Relaxed point defects in AgInSTe (Cc)

Each is one defect in a periodic cell, named by the atoms that it adds and removes. Nearby atoms may have rearranged, and its site needn't be the most stable one. Unless it was free, the lattice is the bulk crystal's, which may come from another functional.

One S vacancy (Ag12In12S11Te12, charge +2), loosely relaxed in r2SCAN:
47
Lattice="-4.2973 8.7785 -5.9752 -8.8302 4.3892 6.1483 8.7517 8.7785 -0.1155" pbc="T T T"
S -2.162 11.954 -4.493
Te -2.114 7.59 -4.431
Ag -2.16 5.146 -3.055
Ag 2.045 9.634 -3.095
In -1.974 9.959 -2.99
Ag -2.318 13.906 -2.934
Ag -6.672 10.313 -2.453
In 2.489 13.603 -2.473
Te 4.41 10.078 -1.599
S -4.141 5.61 -1.49
Te 0.055 5.598 -1.463
S 0.046 9.943 -1.508
Te 0.031 14.256 -1.457
S -4.348 14.361 -1.481
Te -4.25 9.903 -1.385
S -8.812 9.969 -1.324
Te -8.704 14.334 -1.348
In 3.865 7.67 -0.498
Ag -3.8 21.185 -0.521
Ag 4.098 12.457 -0.066
In 0.12 3.24 0.01
Ag -4.621 12.343 0.009
In -4.226 16.356 0.046
Ag -0.16 16.676 -0.005
In -4.221 7.572 0.113
Ag -0.141 7.968 0.079
In 0.028 11.896 0.065
Ag -9.079 16.743 0.067
In -8.625 12.001 0.173
S 2.131 11.965 1.447
Te -2.256 3.293 1.478
S -2.199 16.33 1.474
Te -6.649 16.391 1.486
Te -6.583 7.514 1.564
S -2.191 7.613 1.556
Te 2.182 7.585 1.613
S -6.576 11.954 1.597
Te -2.303 11.983 1.564
In -2.094 5.608 3.047
Ag -2.471 9.63 3.039
In -6.565 9.87 2.993
In 2.261 10.017 3.005
In -2.078 14.337 2.979
Ag -6.72 5.16 3.137
S -8.808 5.743 4.514
S -4.53 9.949 4.504
Te -0.111 9.917 4.511

One S vacancy (Ag12In12S11Te12, charge -2), loosely relaxed in r2SCAN:
47
Lattice="-4.2973 8.7785 -5.9752 -8.8302 4.3892 6.1483 8.7517 8.7785 -0.1155" pbc="T T T"
Te -2.337 7.673 -4.576
S -2.177 12.013 -4.489
Te 2.251 12.447 -4.383
Ag 1.971 9.88 -3.163
Ag -2.441 5.314 -2.969
In -2.035 9.989 -2.987
Ag -2.368 14.221 -3.043
In 2.401 15.206 -2.998
Ag -6.571 9.198 -2.893
Te 4.309 9.904 -1.637
Te -0.021 5.494 -1.519
S -0.022 9.897 -1.492
Te 0.001 14.203 -1.547
S -8.709 9.909 -1.435
S -4.397 14.347 -1.416
S -4.377 5.531 -1.328
Te -4.306 9.9 -1.343
Te -8.744 14.33 -1.313
In 5.416 7.555 -0.204
Ag -0.241 16.566 -0.082
Ag -4.926 21.011 -0.064
In 0.089 3.146 0.005
In 0.093 11.952 0.015
Ag 4.179 12.195 -0.039
In -4.146 7.499 0.131
Ag 0.073 7.826 0.082
In -8.748 11.899 0.089
Ag -4.597 12.315 0.146
In -4.402 16.385 0.119
Ag -8.866 16.787 0.192
Te 2.615 7.619 1.274
Te -6.586 7.657 1.545
S 2.126 11.957 1.516
S -2.269 16.446 1.491
Te -2.209 3.032 1.639
S -2.087 7.463 1.561
S -6.738 12.047 1.6
Te -2.219 12.014 1.621
In 2.33 9.828 2.882
Ag -2.438 9.511 3.041
In -2.21 14.463 3.019
Ag -6.776 5.285 3.097
In -2.123 5.455 3.091
In -6.483 9.999 3.086
Te -0.001 9.866 4.447
S -4.47 9.933 4.493
S -0.134 14.349 4.472

One S vacancy (Ag12In12S11Te12, charge -1, atomic moments summing to 0.7 μB), relaxed in r2SCAN:
47
Lattice="-4.2973 8.7785 -5.9752 -8.8302 4.3892 6.1483 8.7517 8.7785 -0.1155" pbc="T T T"
Ag 3.648 16.551 -5.785
S -2.166 12.003 -4.507
Te 2.291 12.275 -4.428
Ag 2.311 17.668 -3.557
Ag 1.925 9.739 -3.132
In 2.569 14.868 -3.095
Ag -2.331 5.309 -2.998
In -2.07 9.973 -3.014
Ag -2.291 14.167 -3.036
Te 4.309 9.972 -1.684
Te 0.109 14.307 -1.582
Te 0.028 5.503 -1.487
Te -4.468 9.824 -1.51
S -8.651 9.937 -1.521
S -0.061 9.926 -1.508
S -4.363 14.344 -1.463
Te -4.343 18.74 -1.395
S -4.274 5.527 -1.327
Te -8.741 14.324 -1.315
Ag -0.147 16.68 -0.081
In 0.086 3.127 -0.007
In 5.052 7.781 0.004
In 0.131 12.004 -0.042
Ag -4.601 12.24 0.019
Ag 4.211 12.222 -0.005
In -4.187 7.539 0.13
Ag -0.087 7.87 0.063
In -8.698 11.876 0.069
In -4.309 16.356 0.081
Ag -8.866 16.783 0.165
Te 2.418 7.707 1.365
Te -2.224 12.018 1.51
S 2.121 12.022 1.511
S -2.2 16.416 1.483
Te -2.2 3.053 1.643
S -2.153 7.557 1.601
Te -6.566 7.676 1.642
Te -11.128 12.043 1.553
S -6.679 12.005 1.579
In 2.283 9.962 2.974
In -2.152 14.414 2.997
In -2.129 5.499 3.079
Ag -2.417 9.638 3.085
Ag -6.854 5.29 3.186
In -6.409 10.035 3.163
S -4.398 10.07 4.638
S -0.19 14.23 4.583

One Te vacancy (Ag12In12S12Te11, charge +2), relaxed in r2SCAN:
47
Lattice="-4.2973 8.7785 -5.9752 -8.8302 4.3892 6.1483 8.7517 8.7785 -0.1155" pbc="T T T"
S 2.265 16.37 -4.786
S -2.207 11.992 -4.487
Ag -2.513 14.074 -3.099
Ag -6.692 9.492 -2.957
In -2.034 9.976 -3.001
Ag -2.355 5.366 -2.92
Ag 1.927 9.182 -2.773
In 2.266 15.218 -2.629
Te 4.326 9.998 -1.648
Te -0.094 14.268 -1.599
Te 0.01 5.521 -1.469
S -0.016 10.042 -1.522
S -4.423 5.645 -1.444
S -8.727 9.92 -1.419
Te -4.371 9.87 -1.449
S -4.367 14.212 -1.386
Te -4.305 18.645 -1.442
Te -8.632 14.348 -1.286
In -3.45 16.257 -0.409
In 4.419 7.622 -0.15
Ag -0.162 7.96 -0.076
Ag 4.204 12.355 -0.087
In 0.056 3.156 0.009
In 0.2 11.998 0.049
Ag -0.314 16.632 -0.045
Ag -4.42 21.092 -0.002
In -8.582 11.931 0.106
Ag -4.485 12.167 0.141
In -4.171 7.597 0.17
Te -6.62 7.596 1.543
Te 2.156 7.684 1.468
S 2.217 12.093 1.493
Te -2.256 3.191 1.58
S -2.122 7.578 1.558
S -6.563 11.92 1.583
Te -2.133 11.968 1.582
Te -10.909 12.024 1.652
S -2.206 16.419 1.689
In 2.319 10.063 2.93
In -2.083 5.564 3.046
Ag -2.383 9.584 3.083
In -6.517 9.905 3.09
In -2.103 14.307 3.067
Ag -6.697 5.332 3.189
S -4.442 9.952 4.543
S -8.811 5.568 4.616
Ag -5.055 7.962 5.868

One Te vacancy (Ag12In12S12Te11, charge -2), relaxed in r2SCAN:
47
Lattice="-4.2973 8.7785 -5.9752 -8.8302 4.3892 6.1483 8.7517 8.7785 -0.1155" pbc="T T T"
S 2.194 16.397 -4.597
S -2.134 11.99 -4.506
In 2.515 13.83 -3.501
In -2.025 9.974 -2.989
Ag -2.159 14.066 -2.951
Ag -2.337 5.247 -2.94
Ag -6.696 9.603 -2.946
Ag 1.984 9.281 -2.837
Te 4.37 10.034 -1.647
S -4.263 14.333 -1.623
Te 0.2 14.358 -1.567
S -4.351 5.605 -1.458
Te 0.078 5.579 -1.496
S 0.01 10.055 -1.519
Te -4.341 9.931 -1.424
S -8.734 9.99 -1.41
Te -8.586 14.356 -1.346
Te -4.287 18.534 -1.2
In 4.522 7.72 -0.064
Ag 4.119 12.401 -0.051
In 0.12 3.204 -0.01
In -4.182 7.534 0.041
Ag -0.164 7.993 0.014
In 0.12 12.124 -0.002
Ag -4.484 12.416 -0.037
Ag -0.316 16.669 -0.047
Ag -4.662 21.043 -0.019
In -8.621 11.965 0.121
In -4.855 16 0.551
Te -2.23 3.235 1.495
Te -6.585 7.648 1.53
Te 2.186 7.695 1.487
S -6.536 11.954 1.542
S 2.135 12.016 1.519
S -2.269 16.423 1.545
S -2.183 7.662 1.568
Te -10.967 12.042 1.64
Te -2.203 12.058 1.578
In -1.968 5.588 2.985
In -2.046 14.474 3.001
Ag -6.682 5.322 3.136
Ag -2.203 9.707 3.146
In -6.416 9.943 3.089
In 2.172 10.014 3.084
S -8.784 5.586 4.63
S -4.383 10.031 4.579
Ag -4.928 7.985 5.877

One Te vacancy (Ag12In12S12Te11, charge +1, atomic moments summing to 0.7 μB), relaxed in r2SCAN:
47
Lattice="-4.2973 8.7785 -5.9752 -8.8302 4.3892 6.1483 8.7517 8.7785 -0.1155" pbc="T T T"
S 2.253 16.352 -4.841
S -2.217 11.993 -4.496
Ag -2.542 14.067 -3.088
Ag -6.664 9.54 -2.991
In -2.036 9.98 -3.002
Ag -2.39 5.359 -2.908
Ag 1.889 9.165 -2.794
In 2.255 15.558 -2.403
Te 4.286 10.017 -1.691
Te -0.154 14.248 -1.594
Te 0.007 5.523 -1.487
S -0.029 10.035 -1.516
S -4.403 5.611 -1.415
S -8.735 9.939 -1.441
Te -4.344 9.872 -1.43
S -4.412 14.174 -1.381
Te -4.265 18.586 -1.368
Te -8.662 14.347 -1.296
In -3.213 16.16 -0.528
In 4.462 7.651 -0.177
Ag -0.14 7.958 -0.073
Ag 4.168 12.34 -0.081
In 0.058 3.158 -0.01
In 0.134 12.019 0.047
Ag -0.27 16.635 -0.045
Ag -4.453 21.098 -0.014
In -4.103 7.55 0.149
In -8.617 11.928 0.099
Ag -4.464 12.167 0.159
Te 2.181 7.675 1.446
Te -6.574 7.595 1.522
S 2.175 12.07 1.48
Te -2.259 3.195 1.554
S -2.09 7.571 1.586
S -6.585 11.908 1.564
Te -2.153 11.933 1.655
Te -10.934 12.027 1.651
S -2.177 16.426 1.705
In 2.279 10.051 2.929
In -2.093 5.544 3.057
In -6.516 9.896 3.079
In -2.116 14.326 3.063
Ag -6.715 5.313 3.158
Ag -2.337 9.548 3.157
S -4.453 9.957 4.531
S -8.811 5.576 4.6
Ag -5.076 7.972 5.851

One Te vacancy (Ag12In12S12Te11, charge -1, atomic moments summing to 0.7 μB), relaxed in r2SCAN:
47
Lattice="-4.2973 8.7785 -5.9752 -8.8302 4.3892 6.1483 8.7517 8.7785 -0.1155" pbc="T T T"
S 2.215 16.325 -4.591
S -2.199 12.064 -4.417
In 2.582 13.88 -3.504
Ag -2.281 5.231 -3.002
Ag -6.69 9.579 -2.977
In -2.033 9.988 -2.989
Ag 1.974 9.199 -2.787
Ag -2.305 14.123 -2.791
Te 0.235 14.277 -1.677
Te 4.371 9.991 -1.618
S -4.323 5.564 -1.522
Te 0.081 5.567 -1.508
S 0 10.019 -1.518
Te -4.355 9.913 -1.436
S -8.72 9.968 -1.422
S -4.382 14.498 -1.376
Te -8.64 14.363 -1.296
Te -4.315 18.68 -1.342
In 4.513 7.637 -0.061
Ag 4.177 12.388 -0.058
Ag -0.24 16.604 -0.123
In 0.095 3.219 0.014
In -4.206 7.509 0.007
Ag -0.166 7.961 0.004
In 0.156 12.084 -0.019
Ag -4.48 12.373 -0.049
Ag -4.629 21.115 0.018
In -8.616 11.943 0.124
In -4.659 16.434 0.522
Te -6.582 7.61 1.521
S -2.202 7.619 1.535
Te 2.179 7.656 1.5
S -6.532 11.932 1.545
Te -2.182 12.049 1.538
S 2.172 12.025 1.491
S -2.204 16.39 1.494
Te -2.222 3.271 1.574
Te -10.965 12.05 1.64
In 2.239 10.013 3.022
In -2.075 14.428 3.005
Ag -6.7 5.306 3.142
In -2.011 5.633 3.076
Ag -2.293 9.665 3.063
In -6.421 9.915 3.074
S -8.807 5.618 4.629
S -4.392 9.967 4.582
Ag -5.013 7.973 5.935

One In vacancy (Ag12In11S12Te12, charge -3), loosely relaxed in r2SCAN:
47
Lattice="-4.2973 8.7785 -5.9752 -8.8302 4.3892 6.1483 8.7517 8.7785 -0.1155" pbc="T T T"
S 2.167 16.38 -4.551
S -2.141 12.024 -4.5
Te 2.243 12.031 -4.512
Ag -2.363 14.266 -3.157
In 2.423 14.488 -3.107
Ag -2.344 5.272 -2.997
In -1.993 10.018 -2.977
Ag -6.718 9.567 -2.925
Ag 2.267 9.699 -2.918
Te 0.025 14.258 -1.591
Te 0.032 5.529 -1.525
S 0.03 9.951 -1.512
S -4.346 14.37 -1.466
S -4.355 5.506 -1.408
Te -4.329 9.93 -1.414
S -8.789 9.961 -1.415
Te -8.709 14.315 -1.362
Te 4.476 9.573 -1.295
Ag 4.147 12.073 -0.226
Ag -0.244 16.634 -0.089
In 0.123 3.186 -0.007
In 0.141 11.982 0.003
In -4.23 7.543 0.054
Ag -0.003 7.918 0.135
In -8.601 11.934 0.115
Ag -4.537 12.344 0.116
In -4.286 16.393 0.059
Ag -8.934 16.811 0.053
Ag -4.692 21.133 0.138
Te 2.476 7.704 1.271
Te -6.617 7.617 1.53
S -2.182 7.591 1.508
S 2.156 11.992 1.498
S -2.244 16.378 1.52
Te -2.22 3.243 1.55
S -6.607 11.99 1.619
Te -10.968 12.068 1.633
Te -2.162 12.064 1.589
In 2.213 9.849 2.893
In -2.083 5.592 3.037
Ag -6.791 5.27 3.117
Ag -2.528 9.609 3.076
In -6.377 9.936 3.128
In -2.289 14.425 3.174
Te -0.081 9.955 4.523
S -8.847 5.585 4.624
S -4.472 10.03 4.569

One In vacancy (Ag12In11S12Te12, charge -2, atomic moments summing to 0.7 μB), relaxed in r2SCAN:
47
Lattice="-4.2973 8.7785 -5.9752 -8.8302 4.3892 6.1483 8.7517 8.7785 -0.1155" pbc="T T T"
S -2.139 12.033 -4.503
Te 2.232 12.035 -4.507
S 2.186 16.409 -4.503
Ag -2.344 14.272 -3.137
In 2.412 14.484 -3.088
Ag -2.331 5.275 -2.983
In -1.985 10.019 -2.991
Ag -6.689 9.591 -2.872
Ag 2.288 9.707 -2.903
Te 0.021 14.272 -1.566
Te 0.045 5.527 -1.523
S 0.035 9.94 -1.511
S -4.356 14.369 -1.483
S -4.353 5.505 -1.406
Te -4.313 9.942 -1.403
S -8.789 9.96 -1.415
Te 4.472 9.58 -1.267
Ag 4.157 12.109 -0.189
Ag -0.251 16.65 -0.062
In 0.134 3.164 -0.024
In 0.125 11.974 -0.003
Ag -8.928 16.836 0.048
In -4.24 7.547 0.057
Ag -0.02 7.892 0.115
In -8.626 11.947 0.108
Ag -4.55 12.352 0.106
In -4.292 16.387 0.055
Ag -4.703 21.108 0.134
Te 2.478 7.681 1.235
Te -2.219 3.215 1.535
Te -6.623 7.628 1.54
S -2.182 7.591 1.501
S 2.155 11.974 1.478
S -2.26 16.369 1.539
S -6.618 12.02 1.61
Te -2.186 12.038 1.579
Te -10.988 12.057 1.635
In 2.225 9.836 2.885
In -2.098 5.586 3.022
Ag -6.789 5.261 3.098
Ag -2.508 9.592 3.072
In -6.374 9.971 3.108
In -2.276 14.388 3.148
Te -0.072 9.95 4.514
S -4.452 10.055 4.549
S -8.851 5.557 4.612
Te -4.427 5.555 4.602

One interstitial S atom (Ag12In12S13Te12, charge -2), loosely relaxed in r2SCAN:
49
Lattice="-4.2973 8.7785 -5.9752 -8.8302 4.3892 6.1483 8.7517 8.7785 -0.1155" pbc="T T T"
Ag 4.152 17.207 -5.857
S -2.157 12.071 -4.572
S 2.131 16.337 -4.566
Te -2.09 7.837 -4.387
In 2.263 14.206 -3.234
Ag -2.266 5.24 -3.148
Ag 2.102 9.656 -3.102
Ag -6.64 9.605 -2.947
In -1.949 10.156 -2.93
Ag -2.381 14.004 -2.924
S 4.299 14.177 -1.862
Te 0.105 5.585 -1.632
Te 4.405 9.917 -1.563
S 0.109 10.125 -1.51
Te 0.032 14.341 -1.53
Te -4.311 9.865 -1.438
S -8.659 9.962 -1.401
S -4.249 13.821 -1.259
Te -3.829 19.108 -0.791
In -4.339 16.209 -0.339
In -4.255 7.387 -0.21
Ag -0.254 8.149 -0.064
Ag 4.254 12.332 -0.108
In 0.064 3.314 -0.021
In 4.332 7.61 0.018
Ag -8.996 16.652 -0.008
Ag -0.214 16.739 0.035
In -8.645 11.983 0.104
In 0.195 12.058 0.069
Ag -4.494 11.96 0.376
S -2.149 6.67 0.608
Te -6.604 16.294 1.405
S -2.331 16.328 1.392
Te -6.502 7.573 1.467
S 2.242 11.997 1.488
Te -2.203 3.166 1.577
Te 2.013 7.689 1.573
S -6.652 11.93 1.645
Te -2.057 11.948 1.712
In -1.89 5.638 3.039
In -2.116 14.431 2.984
Ag -6.767 5.276 3.094
In -6.392 9.858 3.058
In 2.241 10.049 3.112
S -1.054 7.91 3.402
Ag -2 10.151 3.779
Te -4.363 5.482 4.491
S -8.818 5.722 4.563
S -4.427 10.021 4.615

One interstitial S atom (Ag12In12S13Te12, charge -1, atomic moments summing to 0.7 μB), loosely relaxed in r2SCAN:
49
Lattice="-4.2973 8.7785 -5.9752 -8.8302 4.3892 6.1483 8.7517 8.7785 -0.1155" pbc="T T T"
Ag 4.136 17.179 -5.892
S -2.168 12.044 -4.578
S 2.144 16.333 -4.564
Te -2.1 7.732 -4.481
In 2.294 14.23 -3.189
Ag -2.26 5.21 -3.112
Ag 2.103 9.661 -3.095
Ag -6.628 9.602 -2.956
In -2.014 10.098 -3
Ag -2.351 14.009 -2.957
S 4.336 14.191 -1.814
Te 0.082 5.596 -1.598
Te 4.4 9.931 -1.558
S 0.053 10.088 -1.585
Te 0.036 14.321 -1.527
Te -4.309 9.82 -1.444
S -8.648 9.958 -1.404
S -4.261 13.837 -1.317
Te -3.899 19.102 -0.875
In -4.326 16.133 -0.219
In -4.251 7.377 -0.136
Ag -0.19 8.16 -0.064
Ag 4.275 12.329 -0.084
In 0.041 3.308 -0.011
In 4.353 7.626 0.016
In 0.172 12.01 0.023
Ag -8.998 16.654 0.002
Ag -0.202 16.719 0.01
In -8.589 11.987 0.078
Ag -4.509 11.964 0.311
S -2.111 6.794 0.765
Te -6.615 16.317 1.436
S -2.308 16.326 1.393
Te -6.518 7.58 1.492
S 2.219 12.003 1.456
Te -2.203 3.179 1.61
Te 2.041 7.695 1.576
S -6.629 11.942 1.64
Te -2.086 11.964 1.67
In -2.123 14.42 2.996
Ag -6.779 5.265 3.079
In -1.907 5.679 3.075
In -6.426 9.876 3.065
In 2.302 10.067 3.069
S -0.934 8.027 3.5
Ag -2.097 10.15 3.721
Te -4.373 5.507 4.489
S -8.822 5.723 4.559
S -4.469 10.023 4.63

One interstitial Te atom (Ag12In12S12Te13, charge -2), loosely relaxed in r2SCAN:
49
Lattice="-4.2973 8.7785 -5.9752 -8.8302 4.3892 6.1483 8.7517 8.7785 -0.1155" pbc="T T T"
S 2.151 16.504 -4.511
S -2.129 12.101 -4.433
In 2.347 14.401 -3.157
Ag -2.147 5.281 -3.12
Ag 2.094 10.008 -3.066
In -2.117 10.065 -2.946
Ag -2.105 14.136 -2.864
Ag -6.422 9.796 -2.821
S 4.452 14.301 -1.96
Te 4.576 9.955 -1.821
S 0.021 10.048 -1.618
S -8.733 10.174 -1.587
Te -0.024 5.667 -1.393
S -4.198 14.334 -1.382
Te 0.195 14.481 -1.364
Te -4.186 9.647 -1.23
Ag 4.486 12.314 -0.352
In 4.532 7.753 -0.141
In 0.146 12.008 -0.082
Ag -4.556 12.13 -0.067
Ag -0.554 17.102 -0.102
Ag -0.172 8.113 0.002
In -8.547 12.113 0.043
In -4.367 16.408 0.011
In 0.136 3.262 0.091
Ag -4.519 20.772 0.343
In -4.322 6.589 0.618
Te -6.683 8.519 1.062
S 2.313 11.592 1.05
Te 2.21 7.596 1.429
S -2.359 16.431 1.419
Te -6.799 16.565 1.36
Te -2.13 12.124 1.488
S -6.555 12.36 1.544
Te -2.167 3.383 1.64
S -2.076 7.713 1.622
Te -10.793 12.111 1.66
Ag -5.756 4.894 2.283
Te -7.726 6.719 2.938
In 2.251 9.957 2.909
In -1.702 14.47 2.942
Ag -2.51 9.775 2.996
In -1.852 5.753 3.092
In -6.605 10.387 3.102
Te -0.079 9.965 4.446
Te -4.275 5.643 4.519
S -4.535 10.116 4.499
S -9.056 5.431 5.202
Ag -4.939 8.025 5.876

One interstitial Te atom (Ag12In12S12Te13, charge -1, atomic moments summing to 0.7 μB), loosely relaxed in r2SCAN:
49
Lattice="-4.2973 8.7785 -5.9752 -8.8302 4.3892 6.1483 8.7517 8.7785 -0.1155" pbc="T T T"
S 2.172 16.467 -4.521
S -2.127 12.064 -4.437
Ag -2.127 5.289 -3.106
In 2.32 14.395 -3.126
Ag 2.123 9.94 -3.042
In -2.079 10.028 -2.951
Ag -2.113 14.099 -2.901
Ag -6.456 9.726 -2.826
S 4.467 14.322 -1.908
Te 4.546 10.036 -1.726
S 0.031 10.045 -1.603
S -8.719 10.163 -1.55
Te 0.009 5.64 -1.4
S -4.194 14.33 -1.388
Te 0.159 14.47 -1.363
Te -4.195 9.657 -1.247
Ag 4.462 12.444 -0.205
In 4.535 7.759 -0.142
In 0.122 12.008 -0.061
Ag -0.578 17.048 -0.13
Ag -0.12 8.091 -0.017
Ag -4.566 12.149 -0.043
In -8.581 12.162 0.003
In -4.372 16.406 0.007
In 0.134 3.246 0.097
Ag -4.516 20.752 0.302
In -4.22 6.939 0.386
Te -6.689 8.403 1.08
S 2.296 11.638 1.077
Te 2.225 7.604 1.45
S -2.378 16.444 1.44
Te -6.779 16.536 1.41
Te -2.165 12.108 1.499
S -6.588 12.318 1.521
S -2.061 7.68 1.589
Te -10.808 12.094 1.644
Te -2.161 3.351 1.678
Ag -5.661 5.011 2.15
In 2.277 9.972 2.918
Te -7.789 6.624 2.989
Ag -2.498 9.741 2.979
In -1.808 14.462 2.963
In -1.851 5.719 3.102
In -6.578 10.344 3.083
Te -0.079 9.941 4.421
Te -4.299 5.708 4.458
S -4.514 10.127 4.486
S -9.108 5.423 5.205
Ag -4.888 8.073 5.925

One interstitial Ag atom (Ag13In12S12Te12, charge +1), relaxed in r2SCAN:
49
Lattice="-4.2973 8.7785 -5.9752 -8.8302 4.3892 6.1483 8.7517 8.7785 -0.1155" pbc="T T T"
S 2.213 16.366 -4.551
S -2.13 11.971 -4.489
Ag -2.404 5.212 -3.071
Ag 2.065 9.642 -3.054
In 2.356 14.351 -3.053
Ag -6.659 9.644 -2.955
In -2.005 9.957 -2.998
Ag -2.316 13.976 -2.96
Te -0.018 5.422 -1.605
Te 4.415 9.937 -1.572
S -4.359 5.58 -1.489
Te -4.327 9.941 -1.454
S 0.039 9.939 -1.538
S -4.356 14.34 -1.478
Te 0.036 14.296 -1.497
S -8.636 9.943 -1.35
Te -8.714 14.276 -1.385
Te -4.259 18.779 -1.302
Ag -0.026 7.753 -0.234
In 4.497 7.625 -0.058
Ag 4.221 12.344 -0.088
In 0.155 3.16 0.01
In -4.247 7.589 0.009
In 0.201 11.947 -0.025
Ag -4.553 12.316 0.046
Ag -0.146 16.677 0.018
In -8.576 11.963 0.147
In -4.234 16.31 0.058
Ag -8.923 16.598 0.16
Ag -4.598 21.264 0.171
Te -2.195 3.227 1.519
S -2.24 7.563 1.534
Te -2.167 11.996 1.513
S 2.223 11.991 1.467
S -2.196 16.329 1.504
Te -6.542 7.606 1.597
Te 2.201 7.649 1.576
Te -10.942 12.009 1.647
S -6.546 11.986 1.606
Te -6.556 16.398 1.596
Ag -0.304 9.202 2.042
In -2.099 5.548 3.045
In -2.075 14.346 3.044
Ag -6.755 5.237 3.098
In -6.485 9.96 3.07
In 2.413 10.06 3.06
Ag -2.659 9.819 3.228
S -8.787 5.572 4.604
S -4.587 9.933 4.712

One interstitial In atom (Ag12In13S12Te12, charge +3), loosely relaxed in r2SCAN:
49
Lattice="-4.2973 8.7785 -5.9752 -8.8302 4.3892 6.1483 8.7517 8.7785 -0.1155" pbc="T T T"
S -2.087 12.039 -4.552
S 2.313 16.393 -4.596
Ag 2.053 9.602 -3.051
In -1.955 10.024 -3.063
In 2.337 14.367 -3.13
Ag -2.333 5.377 -3.028
Ag -2.238 14.03 -3.015
Ag -6.618 9.559 -2.921
Te 0.029 5.611 -1.55
S 0.03 10.019 -1.551
S -4.362 5.672 -1.543
Te -4.276 10.107 -1.514
Te 4.309 10.091 -1.476
Te 0.072 14.401 -1.502
S -8.602 9.958 -1.369
S -4.191 14.406 -1.412
Te -8.553 14.442 -1.308
In -4.092 7.745 -0.135
In 4.576 7.69 -0.054
Ag -0.114 7.995 -0.058
In 0 12.033 -0.098
Ag 4.554 12.521 -0.107
In 0.151 3.36 0.049
Ag -0.193 16.723 0.026
Ag -4.529 21.058 -0.045
Ag -4.503 12.418 0.118
In -4.225 16.403 0.114
In -8.559 11.94 0.161
Ag -8.916 16.958 0.16
Te 2.208 7.582 1.424
Te -6.447 7.665 1.49
S -2.145 7.651 1.452
S 2.082 11.801 1.533
S -2.193 16.492 1.547
S -6.523 11.97 1.602
Te -10.939 12.082 1.578
Te -2.191 12.107 1.633
Te -6.596 16.363 1.589
Te -2.162 3.314 1.725
In -5.337 5.155 2.174
Ag -2.394 9.625 2.972
In -1.846 5.766 3.076
In 2.375 9.724 3.138
In -2.254 14.521 3.053
In -6.407 10.016 3.187
Ag 0.892 12.976 3.277
Te -0.051 9.897 4.499
S -4.34 10.082 4.541
S -9.077 5.717 4.774

One interstitial In atom (Ag12In13S12Te12, charge +1), relaxed in r2SCAN:
49
Lattice="-4.2973 8.7785 -5.9752 -8.8302 4.3892 6.1483 8.7517 8.7785 -0.1155" pbc="T T T"
Te 2.204 12.014 -4.533
S 2.201 16.41 -4.548
S -2.028 11.99 -4.434
Ag -2.123 5.172 -3.074
In 2.333 14.371 -3.093
Ag 1.946 9.689 -3.025
Ag -6.722 9.599 -2.878
In -2.037 9.959 -2.948
Ag -2.214 14.039 -2.934
S -4.26 5.847 -1.766
Te 4.331 9.989 -1.561
S -0.022 9.964 -1.465
S -4.293 14.367 -1.454
Te 0.036 5.585 -1.407
S -8.746 10.025 -1.41
Te -4.374 9.98 -1.41
Te 0.099 14.348 -1.413
Te -8.655 14.4 -1.344
Te -4.426 18.667 -1.315
Ag 5.328 12.455 -0.899
In 0.298 3.217 0.032
In 4.477 7.666 -0.009
In 0.002 11.967 0.019
Ag -0.204 16.798 -0.009
In -4.254 7.626 0.069
Ag -0.213 7.987 0.087
In -8.647 12.016 0.118
Ag -4.636 12.371 0.055
In -4.27 16.318 0.127
Ag -8.946 16.866 0.116
Ag -4.569 21.072 0.133
In -4.953 4.763 1.356
Te 2.147 7.63 1.525
S -2.188 16.307 1.512
Te -2.015 3.217 1.614
S -2.233 7.645 1.568
Te -6.629 7.786 1.636
Te -2.32 12.019 1.553
S -6.634 12.077 1.597
Te -10.945 12.031 1.662
S 1.765 11.964 1.805
In -1.999 5.647 3.061
Ag -2.409 9.673 3.076
In 2.188 9.884 3.133
In -2.126 14.335 3.069
In -6.501 10.123 3.152
Ag -6.884 5.528 3.328
S -4.454 10.082 4.579
S -8.911 5.579 4.753

One interstitial In atom (Ag12In13S12Te12, charge +2, atomic moments summing to 0.7 μB), relaxed in r2SCAN:
49
Lattice="-4.2973 8.7785 -5.9752 -8.8302 4.3892 6.1483 8.7517 8.7785 -0.1155" pbc="T T T"
S 2.216 16.397 -4.559
Te -2.123 7.622 -4.466
S -2.053 11.98 -4.484
In 2.272 14.353 -3.117
Ag -2.236 5.219 -2.966
Ag 1.995 9.67 -3.017
In -2.006 9.965 -2.98
Ag -2.219 14.016 -2.981
Ag -6.725 9.556 -2.872
S -4.367 5.814 -1.637
Te 4.364 10.003 -1.551
S 0.001 9.964 -1.49
Te -4.36 10.051 -1.467
Te 0.028 5.586 -1.424
S -8.728 10.004 -1.389
S -4.26 14.382 -1.439
Te 0.061 14.352 -1.429
Te -4.411 18.685 -1.348
Ag 5.268 12.48 -0.77
In 0.253 3.221 0.01
In -4.229 7.747 0.031
In 4.488 7.662 -0.025
In 0.015 11.972 -0.017
Ag -0.233 16.773 0.002
Ag -0.189 7.991 0.069
In -8.64 11.986 0.143
Ag -4.618 12.401 0.09
In -4.242 16.352 0.123
Ag -8.94 16.826 0.09
Ag -4.555 21.068 0.125
In -4.923 4.757 1.487
Te 2.159 7.628 1.513
S -2.226 7.663 1.54
Te -6.602 7.734 1.586
S -6.618 12.046 1.606
Te -2.288 12.011 1.55
Te -6.629 16.371 1.588
S -2.197 16.371 1.561
Te -2.058 3.238 1.682
S 1.844 11.959 1.743
In -2.128 14.343 3.034
In -1.949 5.715 3.086
Ag -2.408 9.669 3.082
In 2.222 9.872 3.134
In -6.489 10.081 3.155
Ag -6.964 5.506 3.28
Te -4.381 5.58 4.569
S -4.447 10.064 4.575
S -8.933 5.576 4.752
